Trigonal Zr5N4 from first principles

This crystal was modelled from Hf5N4 (R-3m; itself a constructed crystal) by replacing Hf by Zr.

r2SCAN: meta-GGA DFT (VASP), gave the structure
PBEsol: plane-wave DFT (Quantum ESPRESSO), relaxed for itself
PET-MAD-S 1.6: machine-learned potential, relaxed for itself

Computing times, on virtual CPUs of a shared Intel Xeon server
Method | k-points | One run
r2SCAN (VASP) | 12×12×12 | not given
PBEsol (Quantum ESPRESSO) | 12×12×12 | 1.7 min on 16 CPUs
v2-sregTM (VASP) | 12×12×12 | not given
PET-MAD-S 1.6 | n/a | under 1 s on 1 CPU
One run is the wall time to compute the 9-atom cell from scratch, at fixed geometry with those k-points, plus any analysis of its bands, orbitals and charges, which differs between methods.

The density of states is a broadened average over interpolated bands, and can be 20% or more from the value at the Fermi level itself.

The crystal is trigonal (R-3m). Its primitive cell in POSCAR format:
Zr5N4
1.0
1.6208 2.8073 0
-1.6208 2.8073 0
0 -1.8716 13.2924
N Zr
4 5
Direct
0.0989 0.0989 0.2968
0.9011 0.9011 0.7032
0.3001 0.3001 0.9004
0.6999 0.6999 0.0996
0 0 0
0.2008 0.2008 0.6022
0.7992 0.7992 0.3978
0.4008 0.4008 0.2024
0.5992 0.5992 0.7976

Property | r2SCAN | PBEsol | PET-MAD-S 1.6
Formation energy (eV/atom) | −1.771 | −1.756 | −1.740
Volume per atom (Å³) | 13.44 | 13.11 | 13.70
Bulk modulus (GPa) | n/a | n/a | 163
Density of states at E_F (states/eV per atom) | 0.48 | 0.51 | n/a

It has no band gap in r2SCAN, and the states at the Fermi level are mainly Zr d.

At 0 K, PET-MAD-S 1.6 finds no imaginary vibration in a supercell of 36 atoms.